Relaxed structures from a DFT study of P on C's site at the quadruple Shockley stacking fault (4,4) on (0001) in SiC (P63mc); 4H polytype

They can include metastable forms, forms that only their symmetry keeps from distorting, and reference structures, such as a clean host or a free molecule. Many lattices were held, and may come from another functional. Learned potentials proposed many of the starting structures, and made any amorphous part.

A periodic cell with the fault and a point defect at one site (143 C, 1 P and 144 Si atoms, charge +1), relaxed in r2SCAN:
288
Lattice="9.2277 -5.3276 0 0 10.6552 0 0 0 30.1986" pbc="T T T"
Si 4.614 -2.664 0.011
Si 7.69 -2.664 0.011
Si 0 -0.001 0.011
Si 3.076 0 0.011
Si 6.152 -0.001 0.011
Si 1.538 2.663 0.011
Si 4.614 2.663 0.011
Si 7.69 2.663 0.011
Si 0.001 5.327 0.011
Si 3.076 5.327 0.011
Si 6.152 5.327 0.011
Si 1.538 7.991 0.011
C 4.614 -2.664 1.9
C 7.69 -2.664 1.9
C 0 0 1.9
C 3.076 -0.001 1.9
C 6.152 0 1.9
C 1.538 2.663 1.9
C 4.614 2.663 1.9
C 7.69 2.663 1.9
C 0 5.327 1.9
C 3.076 5.327 1.9
C 6.152 5.327 1.9
C 1.538 7.991 1.9
Si 6.152 -3.552 2.522
Si 1.538 -0.889 2.522
Si 4.614 -0.888 2.522
Si 7.69 -0.888 2.522
Si 0 1.775 2.522
Si 3.076 1.775 2.522
Si 6.152 1.775 2.522
Si 1.538 4.439 2.522
Si 4.614 4.439 2.522
Si 7.69 4.439 2.522
Si 0 7.103 2.522
Si 3.076 7.103 2.522
C 6.152 -3.552 4.407
C 1.538 -0.889 4.407
C 4.614 -0.888 4.407
C 7.69 -0.888 4.407
C 0 1.775 4.407
C 3.076 1.775 4.407
C 6.152 1.775 4.408
C 1.538 4.44 4.407
C 4.614 4.44 4.407
C 7.69 4.439 4.408
C 0 7.103 4.407
C 3.076 7.103 4.407
Si 7.689 -4.44 5.035
Si 3.076 -1.776 5.034
Si 6.152 -1.777 5.035
Si 1.538 0.887 5.034
Si 4.614 0.887 5.034
Si 7.69 0.887 5.035
Si 0 3.551 5.034
Si 3.076 3.551 5.034
Si 6.152 3.551 5.034
Si 1.538 6.215 5.035
Si 4.614 6.216 5.035
Si 0 8.878 5.035
C 3.076 -1.775 6.926
C 6.153 -1.777 6.928
C 1.538 0.887 6.927
C 4.614 0.887 6.927
C 7.691 0.887 6.928
C 0.001 3.551 6.926
C 3.076 3.551 6.927
C 6.151 3.551 6.927
C 1.538 6.216 6.928
C 4.614 6.216 6.928
C 7.689 6.214 6.928
C -0.001 8.878 6.929
Si 6.152 -3.552 7.548
Si 4.615 -0.889 7.545
Si 7.692 -0.89 7.545
Si 0 1.775 7.545
Si 3.076 1.775 7.544
Si 6.152 1.775 7.545
Si 1.538 4.44 7.545
Si 4.614 4.44 7.545
Si 7.688 4.438 7.546
Si 0 7.103 7.548
Si 3.076 7.105 7.545
Si 1.537 9.766 7.545
C 6.152 -3.552 9.441
C 4.616 -0.889 9.435
C 7.694 -0.891 9.435
C -0.001 1.774 9.435
C 3.076 1.775 9.435
C 6.153 1.774 9.435
C 1.539 4.441 9.435
C 4.614 4.44 9.435
C 7.686 4.436 9.435
C 0 7.103 9.441
C 3.076 7.108 9.435
C 1.536 9.766 9.435
Si 3.076 -0.003 10.05
Si 6.158 -0.004 10.049
Si 1.537 2.664 10.05
Si 4.615 2.664 10.05
Si 3.076 5.334 10.048
Si 9.222 5.324 10.049
Si 4.614 -2.663 10.059
Si 7.691 -2.665 10.059
Si 7.689 2.662 10.059
Si 0.002 5.326 10.059
Si 6.151 5.326 10.059
Si 1.538 7.992 10.059
C 3.076 -0.002 11.943
C 6.165 -0.008 11.937
C 1.537 2.664 11.943
C 4.615 2.663 11.943
C 3.076 5.342 11.937
C 9.215 5.319 11.937
C 4.615 -2.661 11.954
C 7.693 -2.667 11.954
C 7.687 2.661 11.954
C 0.004 5.326 11.954
C 6.149 5.326 11.954
C 1.537 7.994 11.954
Si 1.52 0.876 12.533
Si 4.632 0.876 12.533
Si 3.076 3.572 12.533
Si 3.076 -1.775 12.574
Si 6.156 -1.779 12.571
Si 7.694 0.885 12.571
Si 9.224 3.549 12.571
Si 0.002 3.55 12.574
Si 6.151 3.55 12.574
Si 1.539 6.219 12.571
Si 4.614 6.219 12.571
Si 7.686 6.212 12.571
C 1.513 0.872 14.421
C 4.641 0.872 14.421
C 3.077 3.581 14.421
C 3.076 -1.772 14.475
C 6.158 -1.777 14.467
C 7.694 0.883 14.467
C 0.005 3.549 14.475
C 6.149 3.549 14.475
C 9.223 3.55 14.467
C 1.54 6.22 14.467
C 4.613 6.22 14.467
C 7.687 6.211 14.467
Si 3.077 1.775 14.84
Si 6.152 -3.552 15.095
Si 9.219 -3.556 15.091
Si 4.622 -0.895 15.091
Si 7.693 -0.89 15.101
Si 6.162 1.771 15.091
Si 1.537 4.449 15.091
Si 4.616 4.449 15.091
Si 7.687 4.437 15.101
Si 0.001 7.103 15.096
Si 3.077 7.106 15.1
Si 1.53 9.76 15.091
C 6.153 -3.552 16.995
C 9.18 -3.557 16.998
C 4.643 -0.928 16.998
C 7.698 -0.893 17
P 3.077 1.775 16.997
C 6.201 1.771 16.998
C 7.683 4.435 17
C 1.519 4.483 16.998
C 4.635 4.483 16.998
C 0.001 7.103 16.995
C 3.077 7.112 17
C 1.51 9.727 16.998
Si 3.077 -1.777 17.636
Si 6.179 -1.801 17.633
Si 7.725 0.877 17.633
Si 9.202 3.526 17.633
Si 0 3.552 17.635
Si 6.153 3.552 17.636
Si 7.656 6.205 17.633
Si 1.53 6.25 17.633
Si 4.623 6.25 17.633
Si 1.332 0.768 17.72
Si 4.821 0.768 17.72
Si 3.077 3.789 17.72
C 3.077 -1.774 19.517
C 6.16 -1.78 19.521
C 7.697 0.883 19.521
C 9.221 3.548 19.521
C 0.003 3.55 19.517
C 6.151 3.55 19.518
C 1.54 6.223 19.521
C 4.614 6.223 19.521
C 7.684 6.21 19.521
C 1.513 0.873 19.564
C 4.641 0.873 19.563
C 3.077 3.581 19.563
Si 4.618 -2.66 20.156
Si 7.693 -2.669 20.157
Si 3.077 -0.011 20.164
Si 6.178 -0.015 20.187
Si 1.529 2.669 20.164
Si 4.624 2.669 20.164
Si 7.688 2.658 20.157
Si 0.007 5.328 20.156
Si 6.147 5.328 20.156
Si 9.203 5.312 20.187
Si 3.077 5.357 20.187
Si 1.536 7.996 20.156
C 4.615 -2.661 22.036
C 7.693 -2.666 22.037
C 3.077 -0.001 22.04
C 1.539 2.663 22.04
C 4.615 2.664 22.04
C 7.688 2.661 22.037
C 0.004 5.326 22.037
C 6.15 5.326 22.037
C 1.538 7.994 22.037
C 6.162 -0.006 22.054
C 3.077 5.338 22.054
C 9.219 5.322 22.054
Si 6.153 -3.552 22.669
Si 4.616 -0.889 22.674
Si 7.698 -0.893 22.677
Si -0.001 1.774 22.674
Si 3.077 1.775 22.671
Si 6.154 1.774 22.674
Si 1.539 4.441 22.674
Si 4.614 4.441 22.674
Si 7.683 4.435 22.677
Si 0.001 7.103 22.669
Si 3.077 7.112 22.677
Si 1.537 9.766 22.674
C 6.153 -3.552 24.548
C 3.077 1.776 24.549
C 0.001 7.103 24.548
C 1.539 -0.888 24.551
C 4.615 -0.888 24.551
C 7.694 -0.89 24.553
C 0.001 1.776 24.551
C 6.153 1.776 24.551
C 1.539 4.439 24.551
C 4.615 4.439 24.551
C 7.687 4.437 24.553
C 3.077 7.107 24.553
Si 7.69 -4.441 25.185
Si 3.077 -1.774 25.188
Si 6.153 -1.777 25.185
Si 1.539 0.888 25.185
Si 4.615 0.888 25.185
Si 7.691 0.887 25.185
Si 0.002 3.551 25.188
Si 3.077 3.552 25.185
Si 6.151 3.551 25.188
Si 1.539 6.216 25.185
Si 4.615 6.216 25.185
Si 0 8.879 25.185
C 7.69 -4.44 27.07
C 3.077 -1.775 27.073
C 6.153 -1.776 27.07
C 1.539 0.888 27.071
C 4.614 0.888 27.071
C 7.691 0.888 27.07
C 0.001 3.551 27.073
C 3.077 3.551 27.071
C 6.152 3.551 27.073
C 1.538 6.215 27.07
C 4.615 6.215 27.07
C 0.001 8.879 27.07
Si 6.152 -3.552 27.697
Si 1.538 -0.888 27.698
Si 4.615 -0.888 27.698
Si 7.691 -0.888 27.697
Si 0.001 1.775 27.698
Si 3.077 1.776 27.697
Si 6.152 1.775 27.698
Si 1.539 4.44 27.698
Si 4.614 4.439 27.698
Si 7.69 4.439 27.697
Si 0.001 7.103 27.697
Si 3.077 7.103 27.697
C 6.152 -3.552 29.578
C 1.538 -0.888 29.578
C 4.615 -0.888 29.578
C 7.69 -0.888 29.578
C 0 1.775 29.578
C 3.076 1.775 29.578
C 6.152 1.775 29.579
C 1.539 4.439 29.578
C 4.614 4.439 29.578
C 7.69 4.439 29.578
C 0 7.103 29.578
C 3.076 7.103 29.578

A periodic cell with the fault and a point defect at one site (143 C, 1 P and 144 Si atoms, charge +1), relaxed in r2SCAN:
288
Lattice="9.2277 -5.3276 0 0 10.6552 0 0 0 30.1986" pbc="T T T"
Si 4.614 -2.664 0.005
Si 7.69 -2.664 0.006
Si 0.001 0 0.006
Si 3.076 0 0.006
Si 6.152 0 0.005
Si 1.538 2.663 0.006
Si 4.614 2.663 0.006
Si 7.69 2.663 0.005
Si 0 5.327 0.005
Si 3.077 5.327 0.005
Si 6.152 5.327 0.005
Si 1.538 7.991 0.006
C 4.614 -2.664 1.896
C 7.69 -2.664 1.897
C 0 0 1.897
C 3.077 0 1.897
C 6.152 0 1.896
C 1.538 2.664 1.897
C 4.614 2.664 1.897
C 7.69 2.664 1.896
C 0.001 5.327 1.896
C 3.076 5.327 1.896
C 6.152 5.327 1.896
C 1.538 7.991 1.897
Si 6.152 -3.552 2.516
Si 1.538 -0.888 2.516
Si 4.615 -0.888 2.516
Si 7.69 -0.888 2.516
Si 0 1.776 2.516
Si 3.077 1.776 2.516
Si 6.153 1.775 2.516
Si 1.538 4.44 2.516
Si 4.614 4.44 2.516
Si 7.69 4.439 2.516
Si 0 7.103 2.516
Si 3.077 7.103 2.516
C 6.152 -3.552 4.403
C 1.538 -0.888 4.404
C 4.615 -0.888 4.404
C 7.69 -0.887 4.403
C 0 1.776 4.404
C 3.076 1.776 4.404
C 6.152 1.776 4.403
C 1.538 4.441 4.404
C 4.614 4.441 4.403
C 7.689 4.44 4.404
C 0 7.104 4.403
C 3.077 7.104 4.403
Si 7.689 -4.44 5.028
Si 3.077 -1.776 5.028
Si 6.154 -1.777 5.028
Si 1.538 0.888 5.028
Si 4.615 0.888 5.028
Si 7.69 0.888 5.03
Si 0 3.553 5.028
Si 3.076 3.553 5.028
Si 6.15 3.551 5.028
Si 1.538 6.218 5.028
Si 4.614 6.216 5.03
Si 0 8.879 5.028
C 3.077 -1.776 6.923
C 6.156 -1.778 6.922
C 1.538 0.888 6.924
C 4.615 0.887 6.923
C 7.69 0.888 6.927
C 6.147 3.55 6.922
C 0 3.554 6.923
C 3.075 3.554 6.923
C 9.226 3.552 6.923
C 1.538 6.221 6.922
C 4.614 6.216 6.927
C 7.688 6.215 6.923
Si 6.152 -3.552 7.544
Si 9.226 -3.551 7.536
Si 4.62 -0.891 7.534
Si 7.691 -0.888 7.544
Si 3.077 1.777 7.536
Si 6.151 1.775 7.544
Si 1.538 4.447 7.534
Si 4.613 4.44 7.544
Si 7.684 4.436 7.534
Si -0.001 7.105 7.544
Si 3.076 7.105 7.544
Si 1.538 9.766 7.536
C 9.226 -3.551 9.429
C 4.626 -0.895 9.422
C 7.692 -0.888 9.438
C 3.077 1.777 9.429
C 6.15 1.774 9.438
C 9.227 1.778 9.438
C 4.611 4.439 9.438
C 7.677 4.432 9.422
C 1.538 4.454 9.422
C 3.077 7.106 9.438
C 6.153 7.102 9.438
C 1.538 9.766 9.429
Si 3.095 -0.011 10.02
Si 1.538 2.686 10.02
Si 9.208 5.316 10.02
Si 4.617 -2.666 10.057
Si 7.689 -2.663 10.057
Si 6.155 -0.002 10.057
Si 4.615 2.664 10.058
Si 7.687 2.662 10.057
Si 0 5.331 10.057
Si 3.076 5.331 10.057
Si 6.148 5.326 10.057
Si 1.538 7.99 10.057
C 3.104 -0.017 11.911
C 1.538 2.695 11.911
C 9.2 5.311 11.911
C 4.616 -2.665 11.954
C 7.688 -2.663 11.956
C 6.153 -0.002 11.954
C 4.616 2.664 11.956
C 7.688 2.663 11.954
C 0.001 5.329 11.954
C 3.075 5.329 11.954
C 6.15 5.326 11.954
C 1.538 7.989 11.956
Si 1.538 0.887 12.316
Si 6.149 -1.774 12.583
Si 9.218 -1.77 12.573
Si 4.624 0.893 12.573
Si 7.69 0.887 12.576
Si 3.086 3.558 12.574
Si 6.155 3.553 12.583
Si 1.538 6.211 12.583
Si 4.614 6.215 12.576
Si 7.679 6.221 12.573
Si -0.001 8.867 12.573
Si 3.077 8.867 12.573
C 6.146 -1.773 14.478
C 9.204 -1.735 14.475
P 1.538 0.887 14.46
C 4.663 0.887 14.475
C 7.69 0.887 14.468
C 9.204 3.509 14.475
C 3.101 3.593 14.475
C 6.158 3.554 14.478
C 1.538 6.208 14.478
C 4.614 6.215 14.468
C 7.641 6.215 14.475
C 3.1 8.836 14.475
Si 4.617 -0.891 15.125
Si 7.667 -0.862 15.114
Si 9.216 1.742 15.114
Si 6.187 1.781 15.114
Si 1.538 4.442 15.125
Si 7.687 4.437 15.125
Si 4.637 4.466 15.114
Si 3.088 7.069 15.114
Si 6.117 7.109 15.114
Si 9.023 -3.434 15.196
Si 3.281 1.893 15.196
Si 1.538 9.53 15.196
C 9.201 -3.537 17.046
C 4.61 -0.887 17.014
C 7.685 -0.884 17.007
C 3.103 1.791 17.046
C 6.159 1.777 17.007
C 9.227 1.768 17.007
C 1.538 4.434 17.014
C 4.619 4.443 17.007
C 7.694 4.441 17.014
C 3.078 7.096 17.007
C 6.146 7.105 17.007
C 1.538 9.735 17.046
Si 6.151 -1.776 17.644
Si 1.538 0.887 17.632
Si 7.69 0.887 17.646
Si 6.154 3.552 17.643
Si 1.538 6.213 17.644
Si 4.614 6.215 17.646
Si 9.222 -1.759 17.662
Si 4.633 0.884 17.662
Si 9.216 3.536 17.662
Si 3.083 3.569 17.662
Si 7.671 6.211 17.662
Si 3.089 8.864 17.662
C 6.153 -1.777 19.524
C 1.539 0.887 19.513
C 4.62 0.885 19.534
C 7.69 0.887 19.526
C 9.224 3.547 19.533
C -0.001 3.556 19.534
C 3.078 3.556 19.534
C 6.152 3.55 19.524
C 1.538 6.215 19.524
C 4.614 6.214 19.526
C 7.685 6.213 19.534
C 3.081 8.874 19.533
Si 4.618 -2.667 20.162
Si 7.689 -2.664 20.161
Si 3.078 -0.002 20.157
Si 6.156 -0.003 20.162
Si 1.538 2.664 20.157
Si 4.616 2.664 20.161
Si 7.687 2.661 20.162
Si 0.001 5.331 20.162
Si 3.076 5.331 20.162
Si 6.149 5.324 20.162
Si 1.539 7.988 20.161
Si -0.001 10.653 20.157
C 4.616 -2.666 22.04
C 7.69 -2.665 22.039
C 0.001 -0.001 22.036
C 3.076 -0.001 22.036
C 6.154 -0.002 22.04
C 1.539 2.662 22.036
C 4.615 2.663 22.039
C 7.689 2.662 22.04
C 0.001 5.328 22.04
C 3.076 5.328 22.04
C 6.151 5.326 22.04
C 1.539 7.99 22.039
Si 6.153 -3.553 22.669
Si 1.539 -0.889 22.667
Si 4.615 -0.889 22.667
Si 7.691 -0.889 22.67
Si 0.001 1.775 22.667
Si 3.077 1.775 22.667
Si 6.152 1.774 22.67
Si 1.538 4.439 22.667
Si 4.614 4.439 22.67
Si 7.69 4.439 22.667
Si 0 7.103 22.67
Si 3.077 7.103 22.67
C 6.153 -3.553 24.549
C 1.539 -0.889 24.547
C 4.614 -0.889 24.547
C 7.691 -0.889 24.549
C 0.001 1.775 24.547
C 3.076 1.775 24.547
C 6.152 1.775 24.549
C 1.539 4.438 24.547
C 4.614 4.439 24.549
C 7.691 4.439 24.547
C 0.001 7.103 24.549
C 3.077 7.103 24.549
Si 7.691 -4.441 25.18
Si 3.077 -1.776 25.181
Si 6.152 -1.777 25.18
Si 1.539 0.887 25.18
Si 4.614 0.887 25.18
Si 7.691 0.887 25.181
Si 0.001 3.551 25.181
Si 3.076 3.551 25.18
Si 6.153 3.551 25.18
Si 1.539 6.214 25.18
Si 4.615 6.215 25.181
Si 0.001 8.879 25.18
C 7.691 -4.44 27.068
C 3.076 -1.776 27.068
C 6.152 -1.777 27.068
C 1.539 0.887 27.067
C 4.614 0.887 27.068
C 7.69 0.887 27.068
C 0.001 3.551 27.068
C 3.076 3.551 27.068
C 6.153 3.551 27.068
C 1.539 6.214 27.068
C 4.614 6.215 27.068
C 0.001 8.879 27.068
Si 6.152 -3.552 27.692
Si 1.539 -0.889 27.692
Si 4.614 -0.889 27.692
Si 7.69 -0.889 27.692
Si 0.001 1.775 27.692
Si 3.076 1.775 27.692
Si 6.152 1.775 27.692
Si 1.539 4.439 27.692
Si 4.614 4.439 27.692
Si 7.691 4.439 27.692
Si 0.001 7.103 27.692
Si 3.076 7.103 27.692
C 6.152 -3.552 29.575
C 1.538 -0.888 29.575
C 4.614 -0.888 29.575
C 7.69 -0.888 29.575
C 0.001 1.776 29.575
C 3.076 1.776 29.575
C 6.152 1.776 29.575
C 1.538 4.439 29.575
C 4.614 4.439 29.575
C 7.69 4.439 29.575
C 0.001 7.103 29.575
C 3.076 7.103 29.575

A periodic cell with the fault and a point defect at one site (143 C, 1 P and 144 Si atoms, charge +1), relaxed in r2SCAN:
288
Lattice="9.2277 -5.3276 0 0 10.6552 0 0 0 30.1986" pbc="T T T"
Si 4.615 -2.665 0.017
Si 7.691 -2.665 0.016
Si 0 -0.001 0.016
Si 3.077 -0.001 0.016
Si 6.153 -0.001 0.017
Si 1.539 2.663 0.016
Si 4.614 2.663 0.016
Si 7.69 2.663 0.017
Si 0.001 5.327 0.017
Si 3.076 5.327 0.017
Si 6.152 5.326 0.017
Si 1.539 7.99 0.016
C 4.615 -2.665 1.904
C 7.691 -2.665 1.904
C 0.001 -0.001 1.904
C 3.077 -0.001 1.904
C 6.152 -0.001 1.904
C 1.539 2.663 1.904
C 4.614 2.663 1.904
C 7.69 2.663 1.904
C 0.001 5.326 1.904
C 3.076 5.326 1.904
C 6.152 5.326 1.904
C 1.539 7.99 1.904
Si 6.153 -3.553 2.528
Si 1.539 -0.889 2.528
Si 4.615 -0.889 2.528
Si 7.691 -0.889 2.528
Si 0.001 1.775 2.528
Si 3.077 1.775 2.528
Si 6.152 1.775 2.528
Si 1.539 4.438 2.528
Si 4.614 4.438 2.528
Si 7.69 4.438 2.528
Si 0.001 7.102 2.528
Si 3.077 7.102 2.528
C 6.152 -3.553 4.412
C 1.538 -0.889 4.411
C 4.614 -0.889 4.412
C 7.69 -0.889 4.412
C 0.001 1.775 4.411
C 3.076 1.775 4.411
C 6.152 1.775 4.412
C 1.538 4.438 4.412
C 4.614 4.438 4.411
C 7.69 4.438 4.412
C 0.001 7.102 4.412
C 3.076 7.102 4.412
Si 7.69 -4.441 5.041
Si 3.076 -1.777 5.041
Si 6.152 -1.777 5.041
Si 1.538 0.887 5.04
Si 4.614 0.887 5.041
Si 7.69 0.887 5.04
Si 0 3.55 5.041
Si 3.076 3.55 5.041
Si 6.152 3.551 5.041
Si 1.538 6.214 5.041
Si 4.614 6.214 5.04
Si 0.001 8.878 5.041
C 7.69 -4.441 6.932
C 3.076 -1.777 6.932
C 6.152 -1.777 6.932
C 1.538 0.887 6.932
C 4.614 0.887 6.932
C 7.69 0.887 6.932
C 0 3.551 6.932
C 3.076 3.551 6.932
C 6.152 3.551 6.932
C 1.538 6.215 6.932
C 4.614 6.215 6.932
C 0 8.879 6.932
Si 6.152 -3.553 7.552
Si 1.538 -0.889 7.552
Si 4.614 -0.889 7.552
Si 7.69 -0.889 7.552
Si 0 1.775 7.552
Si 3.076 1.775 7.552
Si 6.152 1.775 7.552
Si 1.538 4.439 7.553
Si 4.614 4.439 7.552
Si 7.69 4.439 7.553
Si 0 7.103 7.552
Si 3.076 7.103 7.552
C 6.152 -3.553 9.44
C 1.538 -0.889 9.441
C 4.614 -0.889 9.441
C 7.691 -0.889 9.44
C 0 1.775 9.441
C 3.076 1.775 9.441
C 6.152 1.774 9.44
C 1.538 4.439 9.441
C 4.613 4.439 9.44
C 7.69 4.439 9.441
C 0 7.103 9.44
C 3.076 7.103 9.44
Si 4.615 -2.665 10.06
Si 7.69 -2.665 10.06
Si 0 -0.001 10.06
Si 3.076 -0.001 10.06
Si 6.153 -0.002 10.06
Si 1.538 2.663 10.06
Si 4.614 2.663 10.06
Si 7.689 2.662 10.06
Si 0 5.328 10.06
Si 3.076 5.328 10.06
Si 6.151 5.326 10.06
Si 1.538 7.99 10.061
C 4.617 -2.666 11.951
C 7.69 -2.665 11.952
C 3.077 -0.001 11.953
C 6.154 -0.002 11.951
C 1.538 2.664 11.953
C 4.614 2.663 11.952
C 7.687 2.662 11.951
C 0 5.33 11.951
C 3.076 5.33 11.951
C 6.15 5.325 11.951
C 1.538 7.991 11.952
C -0.001 10.654 11.953
Si 6.153 -1.777 12.572
Si 1.538 0.887 12.568
Si 4.618 0.885 12.566
Si 7.69 0.887 12.573
Si 9.224 3.548 12.566
Si 0 3.555 12.566
Si 3.077 3.555 12.566
Si 6.151 3.551 12.572
Si 1.538 6.216 12.572
Si 4.614 6.215 12.572
Si 7.686 6.213 12.566
Si 3.08 8.876 12.566
C 6.153 -1.777 14.467
C 9.227 -1.767 14.456
C 1.538 0.887 14.47
C 4.623 0.884 14.456
C 7.69 0.887 14.467
C 9.221 3.545 14.456
C 3.078 3.56 14.456
C 6.152 3.551 14.467
C 1.538 6.216 14.467
C 4.614 6.215 14.467
C 7.681 6.212 14.456
C 3.083 8.873 14.456
Si 9.206 -3.54 15.056
Si 4.616 -0.89 15.088
Si 7.688 -0.886 15.091
Si 3.098 1.788 15.056
Si 6.155 1.776 15.091
Si 1.538 4.441 15.088
Si 4.616 4.441 15.091
Si 7.688 4.438 15.088
Si -0.001 7.1 15.091
Si 3.077 7.1 15.091
Si 6.149 7.103 15.091
Si 1.538 9.741 15.056
C 9.199 -3.536 16.95
C 4.617 -0.89 16.991
C 7.689 -0.887 16.992
C 3.105 1.792 16.95
C 6.154 1.775 16.992
C 1.539 4.442 16.991
C 4.615 4.44 16.992
C 7.688 4.438 16.991
C 0 7.101 16.992
C 3.077 7.101 16.992
C 6.151 7.103 16.992
C 1.538 9.733 16.95
Si 1.538 0.887 17.341
Si 3.087 -1.783 17.61
Si 6.156 -1.779 17.617
Si 4.625 0.881 17.61
Si 7.69 0.887 17.615
Si 6.149 3.549 17.617
Si 9.218 3.545 17.61
Si 0 3.563 17.61
Si 3.077 3.563 17.61
Si 1.538 6.219 17.617
Si 4.614 6.215 17.615
Si 7.68 6.209 17.61
C 6.158 -1.78 19.51
C 9.205 -1.734 19.511
P 1.539 0.887 19.493
C 4.663 0.886 19.511
C 7.69 0.887 19.507
C 6.147 3.548 19.51
C 9.203 3.509 19.511
C 3.1 3.594 19.51
C 1.539 6.221 19.51
C 4.615 6.215 19.507
C 7.642 6.214 19.511
C 3.102 8.837 19.51
Si 6.187 -0.009 20.146
Si 9.219 0.033 20.146
Si 7.666 2.637 20.146
Si 6.118 5.318 20.146
Si 3.086 5.361 20.146
Si 4.639 7.965 20.146
Si 7.687 -2.662 20.152
Si 3.28 -0.118 20.228
Si 4.618 2.665 20.152
Si 1.539 2.897 20.228
Si 9.025 5.21 20.228
Si 1.539 7.986 20.151
C 4.621 -2.668 22.034
C 7.691 -2.665 22.033
C 6.159 -0.005 22.034
C 4.614 2.662 22.033
C 7.684 2.66 22.034
C 0.002 5.334 22.034
C 3.076 5.334 22.034
C 6.147 5.322 22.034
C 1.539 7.992 22.033
C 3.102 -0.015 22.074
C 1.539 2.692 22.074
C 9.203 5.312 22.074
Si 9.22 -3.547 22.675
Si 4.639 -0.903 22.698
Si 7.696 -0.888 22.67
Si 3.086 1.78 22.675
Si 6.151 1.77 22.67
Si 9.225 1.779 22.67
Si 4.609 4.44 22.67
Si 7.666 4.425 22.698
Si 1.539 4.467 22.698
Si 3.08 7.107 22.67
Si 6.154 7.098 22.67
Si 1.539 9.756 22.675
C 7.693 -0.89 24.55
C 6.151 1.773 24.55
C 4.612 4.438 24.55
C 0 7.105 24.55
C 3.077 7.105 24.549
C 6.154 7.101 24.55
C 1.539 -0.889 24.551
C 4.624 -0.894 24.565
C 0.001 1.775 24.551
C 3.077 1.775 24.551
C 1.539 4.449 24.565
C 7.682 4.433 24.565
Si 3.078 -1.778 25.191
Si 6.159 -1.781 25.194
Si 1.539 0.887 25.188
Si 4.616 0.886 25.191
Si 7.691 0.887 25.187
Si 6.146 3.547 25.194
Si 0.001 3.553 25.191
Si 3.077 3.553 25.191
Si 1.539 6.223 25.194
Si 4.615 6.214 25.187
Si 7.689 6.213 25.191
Si -0.001 8.878 25.191
C 7.691 -4.441 27.074
C 3.077 -1.777 27.074
C 6.156 -1.779 27.077
C 1.539 0.887 27.072
C 4.615 0.886 27.074
C 7.691 0.887 27.073
C 6.15 3.549 27.077
C 0.001 3.55 27.074
C 3.077 3.55 27.074
C 1.539 6.218 27.077
C 4.615 6.214 27.073
C 0.001 8.878 27.074
Si 1.539 -0.889 27.702
Si 4.616 -0.89 27.702
Si 7.692 -0.889 27.704
Si 0.001 1.774 27.702
Si 3.076 1.774 27.702
Si 6.152 1.774 27.704
Si 1.539 4.44 27.702
Si 4.614 4.439 27.704
Si 7.69 4.438 27.702
Si 0 7.103 27.704
Si 3.077 7.103 27.704
Si 6.153 7.101 27.704
C 1.539 -0.889 29.582
C 4.615 -0.889 29.582
C 7.691 -0.889 29.583
C 0.001 1.775 29.582
C 3.076 1.775 29.582
C 6.153 1.774 29.583
C 1.539 4.439 29.581
C 4.614 4.439 29.583
C 7.69 4.438 29.582
C 0 7.103 29.583
C 3.077 7.103 29.583
C 6.152 7.102 29.583
